Relaxed structures from a DFT study of the reaction C (second layer) + Si (top layer) → C (top layer) + Si (second layer) (direct exchange between the top two layers; the two bonded atoms swap places directly, with no adatom or vacancy to help) on H-covered Si(001)-2×1

They can include metastable forms and reference structures, such as a clean host or a free molecule. Learned potentials proposed many of the starting structures, and made any amorphous part.

A slab (CH48Si111), relaxed in r2SCAN+rVV10 with the first 64 atoms held:
160
Lattice="15.3748 0 0 0 15.3748 0 0 0 22.5" pbc="T T F"
H 1.922 0.789 6
H 5.766 0.789 6
H 9.609 0.789 6
H 13.453 0.789 6
H 1.922 3.055 6
H 5.766 3.055 6
H 9.609 3.055 6
H 13.453 3.055 6
H 1.922 4.633 6
H 5.766 4.633 6
H 9.609 4.633 6
H 13.453 4.633 6
H 1.922 6.899 6
H 5.766 6.899 6
H 9.609 6.899 6
H 13.453 6.899 6
H 1.922 8.476 6
H 5.766 8.476 6
H 9.609 8.476 6
H 13.453 8.476 6
H 1.922 10.742 6
H 5.766 10.742 6
H 9.609 10.742 6
H 13.453 10.742 6
H 1.922 12.32 6
H 5.766 12.32 6
H 9.609 12.32 6
H 13.453 12.32 6
H 1.922 14.586 6
H 5.766 14.586 6
H 9.609 14.586 6
H 13.453 14.586 6
Si 1.922 1.922 6.968
Si 5.766 1.922 6.968
Si 9.609 1.922 6.968
Si 13.453 1.922 6.968
Si 1.922 5.766 6.968
Si 5.766 5.766 6.968
Si 9.609 5.766 6.968
Si 13.453 5.766 6.968
Si 1.922 9.609 6.968
Si 5.766 9.609 6.968
Si 9.609 9.609 6.968
Si 13.453 9.609 6.968
Si 1.922 13.453 6.968
Si 5.766 13.453 6.968
Si 9.609 13.453 6.968
Si 13.453 13.453 6.968
Si 0 1.922 8.327
Si 3.844 1.922 8.327
Si 7.687 1.922 8.327
Si 11.531 1.922 8.327
Si 0 5.766 8.327
Si 3.844 5.766 8.327
Si 7.687 5.766 8.327
Si 11.531 5.766 8.327
Si 0 9.609 8.327
Si 3.844 9.609 8.327
Si 7.687 9.609 8.327
Si 11.531 9.609 8.327
Si 0 13.453 8.327
Si 3.844 13.453 8.327
Si 7.687 13.453 8.327
Si 11.531 13.453 8.327
Si 3.878 0 9.688
Si 7.654 0 9.687
Si 11.555 0 9.693
Si 15.338 0 9.687
Si 7.644 3.842 9.678
Si 11.568 3.842 9.683
Si 15.338 3.847 9.691
Si 3.886 3.85 9.696
Si 3.869 7.687 9.674
Si 7.652 7.687 9.674
Si 11.585 7.687 9.663
Si 15.347 7.687 9.683
Si 3.886 11.524 9.696
Si 7.644 11.533 9.678
Si 11.568 11.532 9.683
Si 15.338 11.528 9.691
Si 9.601 3.819 10.933
Si 9.63 7.687 10.907
Si 9.601 11.556 10.933
Si 1.92 0 10.959
Si 9.599 0 10.977
Si 1.923 3.847 10.961
Si 1.924 7.687 10.959
Si 1.923 11.528 10.961
Si 5.77 0 11.134
Si 13.447 0 11.134
Si 13.445 3.854 11.143
Si 5.753 7.687 11.104
Si 13.458 7.687 11.12
Si 13.445 11.521 11.143
Si 5.781 3.867 11.153
Si 5.781 11.508 11.153
Si 9.622 5.756 12.197
Si 9.621 9.619 12.197
Si 1.92 1.923 12.274
Si 9.598 1.928 12.289
Si 1.927 5.768 12.279
Si 1.927 9.606 12.278
Si 9.598 13.447 12.289
Si 1.92 13.452 12.274
Si 5.769 1.931 12.533
Si 13.444 1.925 12.538
Si 13.436 5.789 12.543
Si 13.436 9.585 12.543
Si 5.769 13.444 12.533
Si 13.444 13.449 12.538
Si 5.805 5.815 12.553
Si 5.806 9.559 12.553
Si 7.892 6.004 13.741
Si 7.892 9.371 13.741
Si 0.108 1.924 13.77
Si 3.734 1.924 13.766
Si 11.411 1.932 13.782
Si 7.789 1.983 13.789
Si 0.107 5.771 13.771
Si 3.749 5.776 13.769
Si 11.37 5.79 13.75
Si 0.107 9.603 13.77
Si 3.749 9.599 13.769
Si 11.37 9.585 13.75
Si 7.789 13.392 13.789
Si 11.411 13.443 13.782
Si 0.108 13.451 13.77
Si 3.734 13.451 13.766
C 8.438 7.687 14.584
Si 10.404 7.687 14.814
Si 0.719 0 14.987
Si 3.127 0 14.985
Si 8.389 0 14.99
Si 10.799 0 14.991
Si 0.722 3.848 14.986
Si 3.132 3.85 14.983
Si 10.797 3.873 14.98
Si 8.394 3.99 14.968
Si 0.718 7.687 14.996
Si 3.123 7.687 14.995
Si 8.394 11.385 14.967
Si 0.722 11.527 14.986
Si 3.132 11.525 14.983
Si 10.797 11.502 14.98
H 8.047 7.687 15.611
H 10.645 7.688 16.286
H 0.186 0 16.382
H 3.663 0 16.379
H 7.87 0 16.391
H 11.327 0 16.388
H 0.192 3.847 16.382
H 3.663 3.845 16.378
H 11.337 3.9 16.372
H 7.867 3.969 16.366
H 0.179 7.687 16.389
H 3.66 7.688 16.389
H 7.867 11.405 16.366
H 0.192 11.527 16.382
H 3.663 11.53 16.378
H 11.336 11.475 16.372

A slab (CH48Si111), relaxed in r2SCAN+rVV10 with the first 64 atoms held:
160
Lattice="15.3748 0 0 0 15.3748 0 0 0 22.5" pbc="T T F"
H 1.922 0.789 6
H 5.766 0.789 6
H 9.609 0.789 6
H 13.453 0.789 6
H 1.922 3.055 6
H 5.766 3.055 6
H 9.609 3.055 6
H 13.453 3.055 6
H 1.922 4.633 6
H 5.766 4.633 6
H 9.609 4.633 6
H 13.453 4.633 6
H 1.922 6.899 6
H 5.766 6.899 6
H 9.609 6.899 6
H 13.453 6.899 6
H 1.922 8.476 6
H 5.766 8.476 6
H 9.609 8.476 6
H 13.453 8.476 6
H 1.922 10.742 6
H 5.766 10.742 6
H 9.609 10.742 6
H 13.453 10.742 6
H 1.922 12.32 6
H 5.766 12.32 6
H 9.609 12.32 6
H 13.453 12.32 6
H 1.922 14.586 6
H 5.766 14.586 6
H 9.609 14.586 6
H 13.453 14.586 6
Si 1.922 1.922 6.968
Si 5.766 1.922 6.968
Si 9.609 1.922 6.968
Si 13.453 1.922 6.968
Si 1.922 5.766 6.968
Si 5.766 5.766 6.968
Si 9.609 5.766 6.968
Si 13.453 5.766 6.968
Si 1.922 9.609 6.968
Si 5.766 9.609 6.968
Si 9.609 9.609 6.968
Si 13.453 9.609 6.968
Si 1.922 13.453 6.968
Si 5.766 13.453 6.968
Si 9.609 13.453 6.968
Si 13.453 13.453 6.968
Si 0 1.922 8.327
Si 3.844 1.922 8.327
Si 7.687 1.922 8.327
Si 11.531 1.922 8.327
Si 0 5.766 8.327
Si 3.844 5.766 8.327
Si 7.687 5.766 8.327
Si 11.531 5.766 8.327
Si 0 9.609 8.327
Si 3.844 9.609 8.327
Si 7.687 9.609 8.327
Si 11.531 9.609 8.327
Si 0 13.453 8.327
Si 3.844 13.453 8.327
Si 7.687 13.453 8.327
Si 11.531 13.453 8.327
Si 3.886 0.007 9.696
Si 11.568 -0.001 9.683
Si 15.338 0.003 9.691
Si 3.869 3.844 9.674
Si 7.652 3.844 9.674
Si 11.585 3.844 9.663
Si 15.347 3.844 9.683
Si 3.886 7.681 9.696
Si 7.644 7.689 9.678
Si 11.568 7.689 9.683
Si 15.338 7.684 9.691
Si 3.878 11.531 9.688
Si 7.654 11.531 9.687
Si 11.555 11.531 9.693
Si 15.338 11.531 9.687
Si 7.644 15.373 9.678
Si 9.63 3.844 10.907
Si 9.601 7.712 10.933
Si 9.601 15.35 10.933
Si 1.923 0.003 10.961
Si 1.924 3.844 10.959
Si 1.923 7.684 10.961
Si 1.92 11.531 10.959
Si 9.599 11.531 10.977
Si 13.445 0.01 11.143
Si 5.753 3.844 11.104
Si 13.458 3.844 11.12
Si 13.445 7.677 11.143
Si 5.77 11.531 11.134
Si 13.447 11.531 11.134
Si 5.781 0.023 11.153
Si 5.781 7.664 11.153
Si 9.621 1.912 12.197
Si 9.621 5.775 12.197
Si 1.927 1.924 12.278
Si 1.927 5.763 12.279
Si 1.92 9.608 12.274
Si 9.598 9.603 12.289
Si 1.92 13.454 12.274
Si 9.598 13.459 12.289
Si 13.436 1.946 12.543
Si 13.436 5.742 12.543
Si 5.769 9.6 12.533
Si 13.444 9.606 12.538
Si 5.769 13.462 12.533
Si 13.444 13.456 12.538
Si 5.806 1.972 12.553
Si 5.806 5.716 12.553
Si 7.892 2.16 13.741
Si 7.892 5.527 13.741
Si 0.107 1.928 13.77
Si 3.748 1.932 13.769
Si 11.37 1.946 13.75
Si 11.37 5.741 13.75
Si 0.107 5.76 13.77
Si 3.749 5.755 13.769
Si 7.789 9.548 13.789
Si 0.108 9.607 13.77
Si 3.734 9.607 13.766
Si 11.411 9.599 13.782
Si 0.108 13.455 13.77
Si 3.734 13.455 13.766
Si 7.789 13.514 13.789
Si 11.411 13.463 13.782
C 8.437 3.844 14.584
Si 10.404 3.844 14.813
Si 0.722 0.004 14.986
Si 3.132 0.006 14.983
Si 10.797 0.029 14.98
Si 8.394 0.146 14.967
Si 0.718 3.844 14.996
Si 3.123 3.844 14.995
Si 8.394 7.541 14.967
Si 0.722 7.683 14.986
Si 3.132 7.681 14.983
Si 10.797 7.658 14.98
Si 0.719 11.531 14.987
Si 3.127 11.531 14.985
Si 8.389 11.531 14.99
Si 10.799 11.531 14.991
H 8.046 3.844 15.61
H 10.645 3.845 16.286
H 0.192 0.004 16.382
H 3.663 0.001 16.378
H 7.867 0.125 16.366
H 11.336 0.056 16.372
H 0.179 3.843 16.388
H 3.66 3.843 16.389
H 7.867 7.56 16.366
H 11.336 7.631 16.372
H 0.192 7.683 16.382
H 3.663 7.687 16.378
H 0.186 11.531 16.382
H 3.663 11.531 16.379
H 7.87 11.531 16.391
H 11.327 11.531 16.387

A slab (CH48Si111), relaxed in r2SCAN+rVV10 with the first 64 atoms held:
160
Lattice="15.3748 0 0 0 15.3748 0 0 0 22.5" pbc="T T F"
H 1.922 0.789 6
H 5.766 0.789 6
H 9.609 0.789 6
H 13.453 0.789 6
H 1.922 3.055 6
H 5.766 3.055 6
H 9.609 3.055 6
H 13.453 3.055 6
H 1.922 4.633 6
H 5.766 4.633 6
H 9.609 4.633 6
H 13.453 4.633 6
H 1.922 6.899 6
H 5.766 6.899 6
H 9.609 6.899 6
H 13.453 6.899 6
H 1.922 8.476 6
H 5.766 8.476 6
H 9.609 8.476 6
H 13.453 8.476 6
H 1.922 10.742 6
H 5.766 10.742 6
H 9.609 10.742 6
H 13.453 10.742 6
H 1.922 12.32 6
H 5.766 12.32 6
H 9.609 12.32 6
H 13.453 12.32 6
H 1.922 14.586 6
H 5.766 14.586 6
H 9.609 14.586 6
H 13.453 14.586 6
Si 1.922 1.922 6.968
Si 5.766 1.922 6.968
Si 9.609 1.922 6.968
Si 13.453 1.922 6.968
Si 1.922 5.766 6.968
Si 5.766 5.766 6.968
Si 9.609 5.766 6.968
Si 13.453 5.766 6.968
Si 1.922 9.609 6.968
Si 5.766 9.609 6.968
Si 9.609 9.609 6.968
Si 13.453 9.609 6.968
Si 1.922 13.453 6.968
Si 5.766 13.453 6.968
Si 9.609 13.453 6.968
Si 13.453 13.453 6.968
Si 0 1.922 8.327
Si 3.844 1.922 8.327
Si 7.687 1.922 8.327
Si 11.531 1.922 8.327
Si 0 5.766 8.327
Si 3.844 5.766 8.327
Si 7.687 5.766 8.327
Si 11.531 5.766 8.327
Si 0 9.609 8.327
Si 3.844 9.609 8.327
Si 7.687 9.609 8.327
Si 11.531 9.609 8.327
Si 0 13.453 8.327
Si 3.844 13.453 8.327
Si 7.687 13.453 8.327
Si 11.531 13.453 8.327
Si 11.558 0 9.689
Si 15.327 0.002 9.691
Si 7.657 3.835 9.664
Si 15.359 3.846 9.688
Si 3.902 3.856 9.694
Si 11.564 3.854 9.692
Si 3.902 7.674 9.694
Si 7.657 7.696 9.664
Si 11.564 7.677 9.692
Si 15.359 7.685 9.687
Si 3.863 11.534 9.678
Si 7.647 11.534 9.677
Si 11.558 11.531 9.689
Si 15.327 11.53 9.691
Si 3.863 15.372 9.678
Si 7.647 15.372 9.677
Si 1.911 0.001 10.957
Si 1.947 3.851 10.963
Si 9.59 3.856 10.95
Si 1.947 7.679 10.963
Si 9.59 7.675 10.95
Si 1.911 11.53 10.957
Si 9.596 11.539 10.955
Si 9.596 15.367 10.955
Si 13.438 0.009 11.148
Si 13.463 3.842 11.12
Si 5.81 3.869 11.14
Si 5.81 7.662 11.14
Si 13.463 7.689 11.12
Si 5.753 11.541 11.106
Si 13.438 11.522 11.148
Si 5.753 15.364 11.106
Si 9.583 1.925 12.246
Si 9.583 9.606 12.246
Si 1.916 1.924 12.271
Si 2.04 5.765 12.291
Si 9.448 5.766 12.293
Si 1.916 9.607 12.271
Si 1.907 13.453 12.272
Si 9.589 13.453 12.284
Si 5.745 1.914 12.481
Si 13.48 5.766 12.506
Si 5.745 9.617 12.481
Si 5.753 13.453 12.519
Si 13.432 13.453 12.547
Si 13.431 1.943 12.554
Si 6.103 5.766 12.59
Si 13.431 9.588 12.554
C 7.898 5.765 13.491
Si 3.738 1.919 13.75
Si 7.751 2.023 13.71
Si 11.392 5.766 13.683
Si 7.751 9.508 13.71
Si 3.738 9.612 13.75
Si 0.111 1.936 13.777
Si 11.365 1.957 13.773
Si 0.172 5.765 13.751
Si 3.927 5.765 13.78
Si 0.111 9.595 13.777
Si 11.365 9.574 13.772
Si 0.099 13.453 13.775
Si 3.724 13.453 13.759
Si 7.772 13.453 13.778
Si 11.391 13.453 13.789
Si 8.259 4.191 14.612
Si 8.259 7.34 14.611
Si 10.656 3.92 14.904
Si 10.656 7.611 14.904
Si 0.719 0.005 14.986
Si 3.128 0.003 14.978
Si 10.77 0.025 14.986
Si 8.362 0.074 14.974
Si 0.776 3.856 14.983
Si 3.191 3.854 14.974
Si 0.776 7.675 14.982
Si 3.191 7.677 14.974
Si 0.719 11.526 14.986
Si 3.128 11.528 14.978
Si 8.362 11.457 14.973
Si 10.77 11.506 14.986
H 7.602 4.397 15.936
H 7.602 7.133 15.936
H 11.026 3.942 16.35
H 0.192 0.006 16.383
H 3.668 0.003 16.37
H 11.29 0.036 16.385
H 7.829 0.065 16.368
H 3.709 3.804 16.374
H 0.256 3.871 16.382
H 11.026 7.59 16.35
H 0.255 7.659 16.382
H 3.71 7.728 16.374
H 0.192 11.524 16.383
H 3.668 11.529 16.37
H 7.829 11.466 16.368
H 11.29 11.496 16.385
